Relaxed structures: Fm-3m KCl(100) on I-42m Ag2BaGeS4(001)

5 cells of KCl(100) on 2 of Ag2BaGeS4(001), with [031] along [1-10]; the film is strained by −2.4% and −2.4% in the plane and +0.7% along its normal. The learned potential PET-MAD placed the film on the substrate, for up to three pairs of terminations. DFT then relaxed up to 6 Å on each side of the interface, with the rest of the substrate held and the rest of the film rigid, and the same atoms of each slab alone.

The interface (24 Ag, 12 Ba, 30 Cl, 12 Ge, 30 K and 48 S atoms), relaxed in r2SCAN+rVV10:
156
Lattice="6.8125 6.8125 0 -6.8125 6.8125 0 0 0 56" pbc="T T F"
S -1.277 5.429 7.341
S -1.277 12.242 7.341
S 1.258 1.415 7.354
Ag -0.01 3.42 7.437
S 1.258 8.227 7.354
Ag -0.01 10.233 7.437
Ge -0.007 0.008 8.519
Ge -0.007 6.82 8.519
Ba -3.407 3.408 8.78
Ba 3.406 3.408 8.78
S -5.502 5.57 9.835
S 1.311 5.57 9.835
S -1.315 8.065 9.852
S 5.498 8.065 9.852
Ag -0.001 3.415 10.541
Ag 0 10.227 10.541
Ag -3.41 6.813 10.65
Ag 3.403 6.813 10.65
S 2.094 2.119 11.424
S -2.097 4.698 11.425
S 2.094 8.931 11.424
S -2.097 11.51 11.425
Ba 0 0 12.654
Ge -3.406 3.406 12.654
Ge 3.406 3.406 12.654
Ba 0 6.813 12.654
S -2.113 2.113 13.905
S -4.7 4.7 13.905
S 2.113 4.7 13.905
S -2.113 8.925 13.905
Ag 0 3.406 14.655
Ag -3.406 6.813 14.655
Ag 3.406 6.812 14.655
Ag 0 10.219 14.655
S 1.293 1.293 15.404
S -1.293 5.519 15.404
S 5.519 5.519 15.404
S 1.293 8.106 15.404
Ge 0 0 16.655
Ba -3.406 3.406 16.655
Ba 3.406 3.406 16.655
Ge 0 6.813 16.655
S -1.293 1.293 17.906
S -5.519 5.519 17.906
S 1.293 5.519 17.906
S -1.293 8.106 17.906
Ag 0 3.406 18.655
Ag -3.406 6.813 18.655
Ag 3.406 6.812 18.655
Ag 0 10.219 18.655
S 2.113 2.113 19.404
S -2.113 4.7 19.404
S 4.7 4.7 19.404
S 2.113 8.925 19.404
Ba 0 0 20.655
Ge -3.406 3.406 20.655
Ge 3.406 3.406 20.655
Ba 0 6.813 20.655
S -2.113 2.113 21.906
S -4.7 4.7 21.906
S 2.113 4.7 21.906
S -2.113 8.925 21.906
Ag 0 3.406 22.656
Ag -3.406 6.813 22.656
Ag 3.406 6.812 22.656
Ag 0 10.219 22.656
S 1.293 1.293 23.405
S -1.293 5.519 23.405
S 5.519 5.519 23.405
S 1.293 8.106 23.405
Ge 0 0 24.656
Ba -3.406 3.406 24.656
Ba 3.406 3.406 24.656
Ge 0 6.813 24.656
S -5.492 5.526 25.889
S 1.3 5.528 25.897
S -1.305 8.105 25.897
S 5.507 8.094 25.899
Ag -0.021 3.42 26.568
Ag 0.029 10.206 26.604
Ag 3.415 6.766 26.784
Ag -3.419 6.864 26.772
S -2.11 4.68 27.406
S 2.098 8.896 27.448
S 2.074 2.197 27.45
S -2.056 11.469 27.466
Ba -6.771 6.812 28.523
Ba -0.068 6.793 28.676
Ge 3.435 10.175 28.689
Ge 3.388 3.452 28.756
S -2.014 2.053 29.862
S -4.653 4.687 29.921
S 2.146 4.887 29.908
Ag -3.401 6.732 29.874
Ag 3.437 6.894 29.989
S -2.251 8.846 29.969
Cl -0.918 6.513 31.814
K -2.582 3.96 32.615
K 0.217 9.651 32.603
K -3.798 8.267 32.947
Cl 0.215 2.64 33.007
K 1.611 5.279 33.02
Cl 2.78 8.066 32.961
Cl -5.248 5.597 33.114
K 5.597 6.858 33.159
Cl -2.423 10.935 33.173
Cl -2.485 4.093 35.983
Cl 0.195 9.49 36.016
K 0.233 2.701 36.092
K -5.24 5.415 36.119
Cl 1.564 5.447 36.129
K -1.134 6.789 36.137
Cl -3.831 8.149 36.093
K 2.929 8.188 36.075
Cl 5.651 6.821 36.201
K -2.496 10.897 36.175
Cl 0.217 2.713 39.244
K -2.508 4.076 39.244
Cl -5.233 5.438 39.244
K 1.58 5.438 39.244
Cl -1.145 6.801 39.244
K 5.667 6.801 39.244
K -3.87 8.163 39.244
Cl 2.942 8.163 39.244
K 0.217 9.526 39.244
Cl -2.508 10.888 39.244
K 0.217 2.713 42.385
Cl -2.508 4.076 42.385
K -5.233 5.438 42.385
Cl 1.58 5.438 42.385
K -1.145 6.801 42.385
Cl 5.667 6.801 42.385
Cl -3.87 8.163 42.385
K 2.942 8.163 42.385
Cl 0.217 9.526 42.385
K -2.508 10.888 42.385
Cl 0.224 2.718 45.524
K -2.501 4.083 45.523
Cl -5.226 5.443 45.524
K 1.586 5.445 45.523
Cl -1.138 6.806 45.524
K 5.674 6.808 45.523
K -3.864 8.17 45.523
Cl 2.949 8.168 45.524
K 0.224 9.533 45.523
Cl -2.501 10.893 45.524
K 0.223 2.713 48.635
K -5.227 5.438 48.635
K -1.139 6.801 48.635
K 2.948 8.163 48.635
K -2.502 10.888 48.635
Cl -2.501 4.075 48.658
Cl 1.587 5.438 48.658
Cl 5.675 6.8 48.658
Cl -3.863 8.163 48.658
Cl 0.224 9.525 48.658

The strained slab of Fm-3m KCl(100) alone (30 Cl and 30 K atoms), relaxed in r2SCAN+rVV10:
60
Lattice="6.8125 6.8125 0 -6.8125 6.8125 0 0 0 28.8" pbc="T T F"
Cl 0.22 2.711 6.561
K -2.503 4.075 6.585
Cl -5.23 5.435 6.556
K 1.583 5.438 6.596
Cl -1.146 6.801 6.565
K 5.671 6.797 6.601
K -3.87 8.159 6.58
Cl 2.944 8.162 6.563
K 0.222 9.522 6.581
Cl -2.508 10.883 6.562
K 0.22 2.711 9.693
Cl -2.506 4.073 9.696
K -5.229 5.432 9.691
Cl 1.582 5.435 9.698
K -1.142 6.798 9.69
Cl 5.669 6.795 9.7
Cl -3.871 8.158 9.692
K 2.947 8.162 9.692
Cl 0.219 9.521 9.692
K -2.504 10.882 9.696
Cl 0.217 2.713 12.83
K -2.508 4.076 12.83
Cl -5.233 5.438 12.83
K 1.58 5.438 12.83
Cl -1.145 6.801 12.83
K 5.667 6.801 12.83
K -3.87 8.163 12.83
Cl 2.942 8.163 12.83
K 0.217 9.526 12.83
Cl -2.508 10.888 12.83
K 0.217 2.713 15.971
Cl -2.508 4.076 15.971
K -5.233 5.438 15.971
Cl 1.58 5.438 15.971
K -1.145 6.801 15.971
Cl 5.667 6.801 15.971
Cl -3.87 8.163 15.971
K 2.942 8.163 15.971
Cl 0.217 9.526 15.971
K -2.508 10.888 15.971
Cl 0.224 2.718 19.11
K -2.501 4.083 19.109
Cl -5.226 5.443 19.11
K 1.586 5.445 19.109
Cl -1.138 6.806 19.11
K 5.674 6.808 19.109
K -3.864 8.17 19.109
Cl 2.949 8.168 19.11
K 0.224 9.533 19.109
Cl -2.501 10.893 19.11
K 0.223 2.713 22.22
Cl -2.501 4.075 22.245
K -5.227 5.438 22.22
Cl 1.587 5.438 22.245
K -1.139 6.801 22.22
Cl 5.675 6.8 22.245
Cl -3.863 8.163 22.245
K 2.948 8.163 22.22
Cl 0.224 9.525 22.245
K -2.502 10.888 22.22
